Relaxed structures from a DFT study of Ga on Ge's site at the 90° Shockley partial in Ge (Fd-3m)

They can include metastable forms and reference structures, such as a clean host or a free molecule. Learned potentials proposed many of the starting structures, and made any amorphous part.

The defect in the dipole's cell (GaGe575, charge -1), relaxed in r2SCAN:
576
Lattice="19.6782 -19.7375 0.0104 21.9969 19.7375 -0.0297 0 0 16.0607" pbc="T T T"
Ge 20.503 -16.854 0.015
Ge 22.784 -16.017 0.013
Ge 15.733 -13.566 0.008
Ge 22.694 -13.558 0.009
Ge 18.051 -12.737 0.013
Ge 24.972 -12.692 0.007
Ge 11.006 -10.309 0.013
Ge 18.022 -10.269 0.009
Ge 24.947 -10.25 0.004
Ge 20.343 -9.448 0.008
Ge 20.377 -6.985 0.008
Ge 27.27 -6.992 -0.005
Ge 15.731 -6.16 0.002
Ge 22.701 -6.16 0.004
Ge 29.576 -6.191 0.018
Ge 8.611 -6.146 0.008
Ge 15.835 -3.69 0.003
Ge 22.81 -3.698 0.005
Ge 29.613 -3.746 0.026
Ge 3.827 -2.876 0.02
Ge 18.208 -2.879 0.002
Ge 25.141 -2.871 -0.005
Ge 18.524 -0.426 0.009
Ge 1.125 0.416 0.031
Ge 20.859 0.418 -0.011
Ge 7.671 2.918 -0.005
Ge 21.153 2.871 0.001
Ge 14.356 3.019 0.016
Ge 30.62 3.571 0.01
Ge 23.5 3.701 -0.001
Ge 37.824 3.703 -0.002
Ge 16.66 3.764 0.003
Ge 30.64 6.068 0.02
Ge 16.721 6.2 0.006
Ge 23.611 6.163 -0.001
Ge 32.992 6.921 -0.024
Ge 19.027 7.005 -0.001
Ge 25.954 6.971 -0.001
Ge 25.983 9.441 -0.003
Ge 12.158 9.457 -0.013
Ge 19.047 9.453 0.002
Ge 14.458 10.253 0.023
Ge 21.351 10.281 -0.007
Ge 28.317 10.258 0.008
Ge 21.314 12.738 -0.009
Ge 28.288 12.736 -0.005
Ge 16.721 13.502 -0.013
Ge 23.619 13.564 -0.012
Ge 23.521 16.025 -0.013
Ge 18.893 16.835 -0.015
Ge 3.491 -0.412 0.082
Ge 7.949 0.449 0.071
Ge 14.433 12.685 0.058
Ge 31.924 -2.991 0.162
Ge 13.924 0.641 0.275
Ge 32.487 -0.651 0.662
Ge 11.604 0.648 1.304
Ge 34.79 -0.635 1.72
Ge 11.041 3.001 1.841
Ge 12.197 -6.084 1.942
Ge 12.233 -3.579 1.874
Ge 24.343 0.408 1.938
Ge 8.715 7.069 1.938
Ge 17.048 -16.852 2.02
Ge 19.341 -16.014 2.025
Ge 19.234 -13.556 2.017
Ge 26.124 -13.525 1.999
Ge 14.499 -12.8 2.014
Ge 21.536 -12.73 2.015
Ge 14.5 -10.302 2.008
Ge 21.503 -10.273 2.011
Ge 28.377 -10.247 1.983
Ge 16.838 -9.465 2.018
Ge 30.69 -9.493 2.003
Ge 9.838 -9.441 2.022
Ge 23.806 -9.437 2.013
Ge 30.684 -7.075 2.01
Ge 16.875 -6.985 2.021
Ge 23.836 -6.985 2.011
Ge 9.843 -6.931 2.011
Ge 19.221 -6.17 2.017
Ge 26.146 -6.165 2.004
Ge 5.031 -3.688 2.034
Ge 19.329 -3.702 2.021
Ge 26.24 -3.711 2.006
Ge 35.223 -3.023 2.01
Ge 21.679 -2.873 2.01
Ge 28.552 -2.907 2.041
Ge 7.354 -2.827 2.043
Ge 14.678 -2.817 1.987
Ge 21.971 -0.418 1.991
Ge 28.817 -0.445 1.957
Ge 17.492 0.423 2.039
Ge 39.366 0.42 1.986
Ge 4.263 2.888 2.014
Ge 17.718 2.88 2.015
Ge 24.652 2.863 1.999
Ge 34.162 3.52 1.983
Ge 27.042 3.644 1.99
Ge 20.039 3.704 2.011
Ge 6.508 3.77 1.98
Ge 13.27 3.898 1.997
Ge 34.154 6.044 1.983
Ge 27.129 6.126 1.997
Ge 20.146 6.161 2.007
Ge 13.298 6.303 2.011
Ge 29.492 6.925 2.034
Ge 15.608 7.033 2.014
Ge 22.466 6.993 2.004
Ge 29.504 9.426 2.017
Ge 15.611 9.46 2.026
Ge 22.499 9.456 2.004
Ge 17.904 10.278 2.01
Ge 24.821 10.279 2.001
Ge 17.865 12.721 2.009
Ge 24.794 12.747 2
Ge 20.151 13.555 2.001
Ge 27.115 13.581 2.002
Ge 20.05 16.006 1.992
Ge 22.328 16.848 1.992
Ge 22.014 19.31 2.003
Ge 32.974 -6.286 2.106
Ge 15.178 -0.386 2.085
Ge 4.667 0.436 2.088
Ge 31.688 2.774 2.099
Ge 32.959 -3.866 2.165
Ge 7.082 -0.355 2.196
Ge 31.115 0.356 2.403
Ge 11.74 -0.358 3.608
Ge 35.755 0.35 3.824
Ge 11.129 -2.766 3.909
Ge 38.171 -0.437 3.935
Ge 27.671 0.383 3.936
Ge 9.886 3.855 3.862
Ge 9.872 6.278 3.921
Ge 20.514 -16.849 4.031
Ge 22.792 -16.008 4.032
Ge 15.723 -13.587 4.017
Ge 22.69 -13.558 4.023
Ge 18.044 -12.752 4.022
Ge 24.977 -12.726 4.017
Ge 11.004 -10.309 4.025
Ge 18.02 -10.285 4.02
Ge 24.94 -10.282 4.015
Ge 20.342 -9.46 4.019
Ge 27.232 -9.463 3.998
Ge 13.332 -9.433 4.007
Ge 20.377 -6.998 4.019
Ge 27.236 -7.035 4.01
Ge 13.35 -6.927 3.985
Ge 29.546 -6.303 4.014
Ge 22.697 -6.165 4.017
Ge 8.682 -6.057 4.03
Ge 15.712 -6.132 4.026
Ge 29.573 -3.898 4.026
Ge 36.334 -3.774 4.045
Ge 22.804 -3.707 4.013
Ge 15.789 -3.65 4.034
Ge 8.669 -3.535 4.023
Ge 3.797 -2.886 4.031
Ge 18.184 -2.864 4.029
Ge 25.127 -2.881 4.009
Ge 3.474 -0.422 4.037
Ge 25.355 -0.424 3.985
Ge 1.147 0.425 4.011
Ge 20.875 0.416 4.034
Ge 28.164 2.816 4.034
Ge 35.479 2.823 3.969
Ge 14.291 2.907 3.981
Ge 21.161 2.871 4.017
Ge 7.621 3.017 4.014
Ge 16.603 3.71 4.018
Ge 23.508 3.698 4.005
Ge 37.804 3.681 3.986
Ge 16.698 6.163 4.02
Ge 23.621 6.166 4.007
Ge 32.997 6.917 4.005
Ge 19.008 6.982 4.013
Ge 25.967 6.98 4
Ge 12.159 7.072 4.015
Ge 19.036 9.433 4.012
Ge 12.153 9.491 4.023
Ge 26.001 9.46 4.004
Ge 14.468 10.242 4.044
Ge 21.339 10.27 4.012
Ge 28.339 10.298 4.013
Ge 21.304 12.728 4.009
Ge 28.335 12.793 4.006
Ge 16.719 13.521 4.027
Ge 23.607 13.554 4.005
Ge 23.501 16.012 3.999
Ge 18.899 16.848 3.999
Ge 18.502 -0.411 4.087
Ge 14.034 0.445 4.064
Ge 30.613 3.568 4.147
Ge 30.641 6.076 4.076
Ge 14.45 12.662 4.08
Ge 31.803 -3.003 4.182
Ge 8.049 0.628 4.3
Ge 31.242 -0.647 4.712
Ge 10.358 0.64 5.342
Ge 28.922 -0.641 5.749
Ge 39.346 0.41 5.942
Ge 10.92 2.982 5.87
Ge 17.013 -16.863 6.031
Ge 19.317 -16.029 6.035
Ge 19.221 -13.568 6.034
Ge 26.123 -13.509 6.039
Ge 14.549 -12.746 6.026
Ge 21.526 -12.742 6.032
Ge 14.524 -10.267 6.013
Ge 21.492 -10.285 6.03
Ge 28.385 -10.256 6.001
Ge 23.795 -9.456 6.022
Ge 30.685 -9.459 6.038
Ge 9.837 -9.448 6.035
Ge 16.858 -9.449 6.025
Ge 16.89 -6.979 6.022
Ge 23.818 -7.008 6.025
Ge 30.68 -7.038 6.046
Ge 9.842 -6.941 6.033
Ge 19.232 -6.167 6.025
Ge 26.123 -6.201 6.018
Ge 12.191 -6.093 6.009
Ge 26.186 -3.765 6.021
Ge 5.013 -3.708 6.027
Ge 19.344 -3.706 6.024
Ge 12.22 -3.59 5.984
Ge 28.489 -3.019 6.008
Ge 21.691 -2.873 6.023
Ge 35.17 -2.92 6.03
Ge 7.316 -2.822 6.019
Ge 34.893 -0.45 5.953
Ge 21.988 -0.421 6.034
Ge 24.323 0.423 6.015
Ge 4.272 2.901 6.028
Ge 17.701 2.872 6.029
Ge 24.634 2.877 6.022
Ge 13.23 3.742 5.998
Ge 20.031 3.696 6.02
Ge 27.008 3.684 6.02
Ge 34.313 3.659 6.022
Ge 6.521 3.794 6.043
Ge 34.226 6.136 6.012
Ge 13.266 6.188 6.007
Ge 20.141 6.158 6.02
Ge 27.11 6.155 6.02
Ge 8.732 7.049 5.957
Ge 15.574 6.987 6.03
Ge 22.466 6.984 6.015
Ge 15.595 9.426 6.047
Ge 22.498 9.446 6.016
Ge 29.495 9.45 6.028
Ge 17.896 10.246 6.021
Ge 24.82 10.267 6.013
Ge 17.869 12.688 6.018
Ge 24.788 12.734 6.01
Ge 20.148 13.556 6.015
Ge 27.105 13.565 6.011
Ge 20.056 16.015 6.01
Ge 22.337 16.853 6.008
Ge 22.035 19.32 5.982
Ge 32.979 -6.265 6.09
Ge 32.953 -3.843 6.144
Ge 14.632 -2.816 6.067
Ge 6.803 -0.384 6.129
Ge 4.5 0.433 6.068
Ge 17.32 0.427 6.096
Ge 31.987 2.799 6.136
Ge 29.466 6.961 6.051
Ge 14.894 -0.348 6.203
Ge 32.613 0.386 6.435
Ge 10.228 -0.39 7.62
Ge 10.85 -2.803 7.916
Ge 27.954 0.345 7.855
Ge 36.037 0.383 7.928
Ge 9.889 3.843 7.912
Ge 20.506 -16.854 8.043
Ge 22.786 -16.016 8.042
Ge 15.732 -13.566 8.043
Ge 22.695 -13.558 8.039
Ge 18.05 -12.738 8.043
Ge 24.973 -12.691 8.037
Ge 11.006 -10.302 8.046
Ge 18.02 -10.27 8.04
Ge 24.948 -10.249 8.034
Ge 13.343 -9.458 8.024
Ge 20.342 -9.449 8.038
Ge 27.25 -9.43 8.009
Ge 13.376 -6.969 8
Ge 20.375 -6.987 8.038
Ge 27.271 -6.99 8.026
Ge 15.731 -6.161 8.032
Ge 22.7 -6.161 8.034
Ge 29.578 -6.188 8.049
Ge 8.611 -6.145 8.039
Ge 36.321 -3.795 8.014
Ge 8.527 -3.668 8.028
Ge 15.834 -3.691 8.033
Ge 22.808 -3.699 8.035
Ge 18.207 -2.88 8.032
Ge 25.14 -2.874 8.026
Ge 18.523 -0.427 8.04
Ge 25.526 -0.429 7.96
Ge 38.34 -0.434 7.987
Ge 20.858 0.417 8.02
Ge 28.208 2.815 7.987
Ge 35.518 2.822 8.039
Ge 7.672 2.919 8.025
Ge 21.148 2.87 8.03
Ge 14.355 3.019 8.047
Ge 23.493 3.702 8.028
Ge 37.823 3.704 8.026
Ge 16.658 3.763 8.034
Ge 30.647 6.085 8.043
Ge 16.72 6.199 8.038
Ge 23.608 6.163 8.027
Ge 9.865 6.264 7.966
Ge 32.998 6.929 8.021
Ge 12.163 7.038 8.009
Ge 19.026 7.005 8.029
Ge 25.951 6.974 8.03
Ge 25.981 9.444 8.026
Ge 12.159 9.459 8.018
Ge 19.047 9.452 8.032
Ge 21.35 10.282 8.024
Ge 28.314 10.263 8.037
Ge 21.314 12.739 8.022
Ge 28.287 12.74 8.024
Ge 16.72 13.508 8.016
Ge 23.618 13.565 8.019
Ge 23.521 16.026 8.018
Ge 18.893 16.836 8.016
Ge 29.614 -3.742 8.058
Ge 3.827 -2.875 8.051
Ge 3.492 -0.412 8.112
Ge 1.126 0.416 8.062
Ge 7.949 0.45 8.102
Ge 30.625 3.58 8.066
Ge 14.459 10.254 8.054
Ge 14.433 12.686 8.088
Ge 31.924 -2.98 8.187
Ge 13.924 0.641 8.305
Ge 32.483 -0.636 8.719
Ge 11.604 0.649 9.335
Ge 34.795 -0.627 9.763
Ge 12.233 -3.579 9.904
Ge 11.041 3.001 9.872
Ge 19.235 -13.556 10.047
Ge 26.124 -13.525 10.029
Ge 14.5 -12.799 10.05
Ge 21.537 -12.73 10.044
Ge 14.5 -10.301 10.041
Ge 21.504 -10.272 10.041
Ge 28.377 -10.246 10.013
Ge 16.839 -9.464 10.05
Ge 30.69 -9.492 10.033
Ge 23.806 -9.436 10.043
Ge 30.683 -7.073 10.041
Ge 23.836 -6.985 10.041
Ge 9.843 -6.93 10.041
Ge 19.221 -6.169 10.048
Ge 26.146 -6.165 10.035
Ge 12.197 -6.084 9.973
Ge 26.24 -3.711 10.037
Ge 35.221 -3.018 10.043
Ge 21.679 -2.873 10.04
Ge 14.678 -2.817 10.018
Ge 21.972 -0.419 10.021
Ge 28.817 -0.445 9.996
Ge 24.345 0.408 9.969
Ge 39.366 0.42 10.019
Ge 4.263 2.888 10.044
Ge 17.718 2.88 10.046
Ge 24.653 2.863 10.019
Ge 34.165 3.523 10.04
Ge 27.043 3.644 10.018
Ge 20.039 3.704 10.041
Ge 6.508 3.77 10.01
Ge 13.27 3.898 10.028
Ge 34.155 6.046 10.028
Ge 27.129 6.127 10.023
Ge 20.146 6.161 10.037
Ge 13.298 6.303 10.042
Ge 15.608 7.034 10.045
Ge 22.466 6.993 10.035
Ge 8.715 7.069 9.968
Ge 29.505 9.427 10.039
Ge 22.499 9.456 10.034
Ge 17.904 10.279 10.039
Ge 24.821 10.279 10.032
Ge 17.865 12.722 10.037
Ge 24.794 12.747 10.03
Ge 20.151 13.556 10.031
Ge 27.115 13.581 10.033
Ge 20.049 16.007 10.023
Ge 22.328 16.848 10.023
Ge 22.014 19.311 10.032
Ge 17.051 -16.851 10.05
Ge 19.343 -16.014 10.051
Ge 9.838 -9.44 10.056
Ge 16.876 -6.984 10.052
Ge 32.972 -6.281 10.133
Ge 5.032 -3.688 10.064
Ge 19.33 -3.702 10.051
Ge 28.552 -2.906 10.075
Ge 7.354 -2.827 10.073
Ge 15.178 -0.386 10.115
Ge 4.668 0.436 10.118
Ge 17.493 0.423 10.069
Ge 29.491 6.926 10.068
Ge 15.611 9.461 10.057
Ge 32.957 -3.859 10.194
Ge 7.082 -0.355 10.227
Ge 31.69 2.779 10.153
Ge 31.108 0.36 10.461
Ge 11.74 -0.358 11.639
Ge 11.13 -2.766 11.94
Ge 35.756 0.357 11.871
Ge 9.885 3.855 11.892
Ge 24.976 -12.727 12.047
Ge 24.939 -10.283 12.046
Ge 20.343 -9.458 12.049
Ge 27.231 -9.464 12.029
Ge 13.332 -9.431 12.039
Ge 20.379 -6.996 12.049
Ge 27.234 -7.037 12.041
Ge 13.35 -6.926 12.015
Ge 29.543 -6.304 12.045
Ge 22.699 -6.163 12.047
Ge 22.807 -3.705 12.044
Ge 25.129 -2.878 12.04
Ge 25.363 -0.421 12.016
Ge 38.168 -0.436 11.967
Ge 1.146 0.425 12.041
Ge 27.675 0.396 11.971
Ge 35.492 2.833 12.025
Ge 14.292 2.907 12.012
Ge 21.166 2.871 12.044
Ge 7.62 3.017 12.045
Ge 16.605 3.71 12.049
Ge 23.515 3.697 12.033
Ge 37.811 3.682 12.012
Ge 23.624 6.165 12.036
Ge 9.872 6.278 11.952
Ge 32.992 6.913 12.048
Ge 19.008 6.982 12.043
Ge 25.97 6.977 12.032
Ge 12.159 7.073 12.045
Ge 19.037 9.433 12.042
Ge 26.003 9.458 12.033
Ge 21.34 10.269 12.042
Ge 28.342 10.292 12.043
Ge 21.304 12.727 12.039
Ge 28.337 12.789 12.035
Ge 23.607 13.553 12.036
Ge 23.501 16.011 12.03
Ge 18.899 16.849 12.029
Ge 20.512 -16.849 12.061
Ge 22.79 -16.009 12.062
Ge 15.727 -13.585 12.052
Ge 22.689 -13.558 12.053
Ge 18.046 -12.75 12.052
Ge 11.005 -10.314 12.057
Ge 18.022 -10.283 12.051
Ge 8.682 -6.058 12.061
Ge 15.713 -6.131 12.057
Ge 29.573 -3.899 12.059
Ge 36.334 -3.777 12.075
Ge 15.79 -3.649 12.065
Ge 8.669 -3.536 12.053
Ge 3.797 -2.887 12.061
Ge 18.185 -2.863 12.06
Ge 3.473 -0.422 12.067
Ge 18.503 -0.41 12.117
Ge 14.034 0.445 12.094
Ge 20.877 0.416 12.064
Ge 28.173 2.83 12.051
Ge 30.634 6.061 12.097
Ge 16.698 6.164 12.051
Ge 12.152 9.491 12.053
Ge 14.466 10.244 12.073
Ge 14.448 12.665 12.108
Ge 16.719 13.52 12.055
Ge 31.801 -3.003 12.21
Ge 30.61 3.565 12.204
Ge 8.048 0.628 12.331
Ge 31.272 -0.65 12.767
Ge 10.358 0.64 13.372
Ge 28.936 -0.632 13.781
Ge 10.92 2.982 13.901
Ge 14.532 -10.259 14.043
Ge 28.384 -10.257 14.031
Ge 26.124 -6.199 14.049
Ge 12.191 -6.093 14.04
Ge 12.22 -3.59 14.015
Ge 28.491 -3.01 14.039
Ge 7.316 -2.824 14.05
Ge 34.883 -0.47 13.989
Ge 24.326 0.426 14.045
Ge 39.346 0.41 13.973
Ge 13.231 3.742 14.029
Ge 20.037 3.696 14.05
Ge 27.015 3.681 14.049
Ge 34.281 3.65 14.045
Ge 34.245 6.124 14.041
Ge 13.266 6.188 14.037
Ge 8.731 7.048 13.987
Ge 22.469 6.982 14.045
Ge 22.499 9.445 14.046
Ge 24.822 10.264 14.044
Ge 17.869 12.687 14.048
Ge 24.788 12.732 14.04
Ge 20.147 13.556 14.045
Ge 27.107 13.561 14.041
Ge 20.055 16.014 14.041
Ge 22.337 16.853 14.039
Ge 22.034 19.32 14.012
Ge 17.015 -16.862 14.062
Ge 19.318 -16.029 14.066
Ge 19.222 -13.568 14.064
Ge 26.122 -13.51 14.069
Ge 14.551 -12.733 14.056
Ge 21.526 -12.742 14.063
Ge 21.492 -10.284 14.061
Ge 23.795 -9.455 14.053
Ge 30.684 -9.46 14.068
Ge 9.837 -9.449 14.066
Ge 16.862 -9.442 14.055
Ge 16.894 -6.974 14.053
Ge 23.819 -7.007 14.056
Ge 30.68 -7.04 14.076
Ge 9.843 -6.943 14.064
Ge 32.978 -6.265 14.12
Ge 19.235 -6.163 14.055
Ge 26.189 -3.762 14.052
Ge 5.013 -3.711 14.058
Ge 19.347 -3.702 14.054
Ge 21.694 -2.87 14.053
Ge 35.175 -2.929 14.061
Ge 14.633 -2.816 14.098
Ge 21.992 -0.419 14.065
Ge 4.498 0.432 14.098
Ge 17.322 0.428 14.126
Ge 4.269 2.9 14.058
Ge 17.705 2.872 14.059
Ge 24.641 2.879 14.051
Ge 6.519 3.793 14.073
Ge 20.144 6.158 14.05
Ge 27.115 6.152 14.05
Ge 15.574 6.988 14.059
Ge 29.473 6.954 14.08
Ge 15.594 9.428 14.076
Ge 29.497 9.443 14.058
Ge 17.896 10.245 14.051
Ge 32.953 -3.845 14.174
Ge 6.801 -0.385 14.159
Ge 14.895 -0.348 14.233
Ga 31.977 2.803 14.162
Ge 32.64 0.422 14.471
Ge 10.227 -0.391 15.651
Ge 10.85 -2.804 15.946
Ge 27.954 0.357 15.882
Ge 9.888 3.842 15.942
Ge 27.248 -9.431 16.039
Ge 13.376 -6.969 16.031
Ge 36.323 -3.803 16.044
Ge 25.53 -0.426 15.99
Ge 38.337 -0.435 16.017
Ge 36.036 0.383 15.952
Ge 28.212 2.828 16.029
Ge 35.523 2.828 16.038
Ge 9.864 6.264 15.996
Ge 12.163 7.037 16.04
Ge 13.342 -9.458 16.052
Ge 8.527 -3.669 16.058
